Relaxed crystal structures

ThIrCu (Pnma), relaxed in r2SCAN:
{"group": "Pnma", "cell": {"a": 7.114, "b": 3.971, "c": 8.293}, "sites": [["Th", "4c", 0.0531, 0.25, 0.6921], ["Cu", "4c", 0.1129, 0.25, 0.0573], ["Ir", "4c", 0.7371, 0.25, 0.1208]]}

HfPtCu (Pnma), relaxed in r2SCAN:
{"group": "Pnma", "cell": {"a": 6.728, "b": 3.453, "c": 8.33}, "sites": [["Hf", "4c", 0.1171, 0.25, 0.7376], ["Cu", "4c", 0.1079, 0.25, 0.0747], ["Pt", "4c", 0.6547, 0.25, 0.0941]]}

TaPtCu (Pnma), relaxed in r2SCAN:
{"group": "Pnma", "cell": {"a": 5.844, "b": 3.719, "c": 8.234}, "sites": [["Ta", "4c", 0.1204, 0.25, 0.7457], ["Cu", "4c", 0.1152, 0.25, 0.0788], ["Pt", "4c", 0.6443, 0.25, 0.0844]]}

TaRhCu (Pnma), relaxed in r2SCAN:
{"group": "Pnma", "cell": {"a": 6.576, "b": 3.241, "c": 8.181}, "sites": [["Ta", "4c", 0.1219, 0.25, 0.7353], ["Cu", "4c", 0.1048, 0.25, 0.0778], ["Rh", "4c", 0.6526, 0.25, 0.0919]]}

NbIrCu (Pnma), relaxed in r2SCAN:
{"group": "Pnma", "cell": {"a": 6.55, "b": 3.319, "c": 8.215}, "sites": [["Nb", "4c", 0.1224, 0.25, 0.7342], ["Cu", "4c", 0.1041, 0.25, 0.0769], ["Ir", "4c", 0.659, 0.25, 0.0927]]}

TaPtCu (Pnma), relaxed in r2SCAN:
{"group": "Pnma", "cell": {"a": 4.738, "b": 4.486, "c": 8.394}, "sites": [["Cu", "4c", 0.1682, 0.25, -0.0005], ["Ta", "4c", 0.1674, 0.25, 0.3428], ["Pt", "4c", 0.1885, 0.25, 0.6595]]}

TaPtCu (Pnma), relaxed in r2SCAN:
{"group": "Pnma", "cell": {"a": 4.816, "b": 4.526, "c": 8.205}, "sites": [["Ta", "4c", 0.2026, 0.25, 0.0028], ["Cu", "4c", 0.1923, 0.25, 0.3268], ["Pt", "4c", 0.1774, 0.25, 0.6624]]}

TaPtCu (Ama2), relaxed in r2SCAN:
{"group": "Ama2", "cell": {"a": 4.577, "b": 4.761, "c": 8.183}, "sites": [["Ta", "4b", 0.25, 0.2044, 0], ["Cu", "4b", 0.25, 0.1918, 0.3319], ["Pt", "4b", 0.25, 0.195, 0.6708]]}

TaPtCu (Imm2), relaxed in r2SCAN:
{"group": "Imm2", "cell": {"a": 2.797, "b": 3.888, "c": 8.156}, "sites": [["Ta", "2a", 0, 0, 0], ["Cu", "2a", 0, 0, 0.3336], ["Pt", "2a", 0, 0, 0.6705]]}

TaRhCu (Cmcm), relaxed in r2SCAN:
{"group": "Cmcm", "cell": {"a": 4.211, "b": 8.613, "c": 4.915}, "sites": [["Ta", "4c", 0, 0.2853, 0.25], ["Rh", "4c", 0, 0.6061, 0.25], ["Cu", "4a", 0, 0, 0]]}

TaRhCu (I4mm), relaxed in r2SCAN:
{"group": "I4mm", "cell": {"a": 3.27, "c": 8.173}, "sites": [["Ta", "2a", 0, 0, 0], ["Cu", "2a", 0, 0, 0.3294], ["Rh", "2a", 0, 0, 0.6591]]}

TaRhCu (Imm2), relaxed in r2SCAN:
{"group": "Imm2", "cell": {"a": 2.885, "b": 3.648, "c": 8.177}, "sites": [["Ta", "2a", 0, 0, 0], ["Cu", "2a", 0, 0, 0.3319], ["Rh", "2a", 0, 0, 0.6709]]}

TaRhCu (Cmcm), relaxed in r2SCAN:
{"group": "Cmcm", "cell": {"a": 4.581, "b": 8.255, "c": 4.634}, "sites": [["Ta", "4c", 0, 0.2436, 0.25], ["Rh", "4c", 0, 0.9001, 0.25], ["Cu", "4c", 0, 0.5701, 0.25]]}
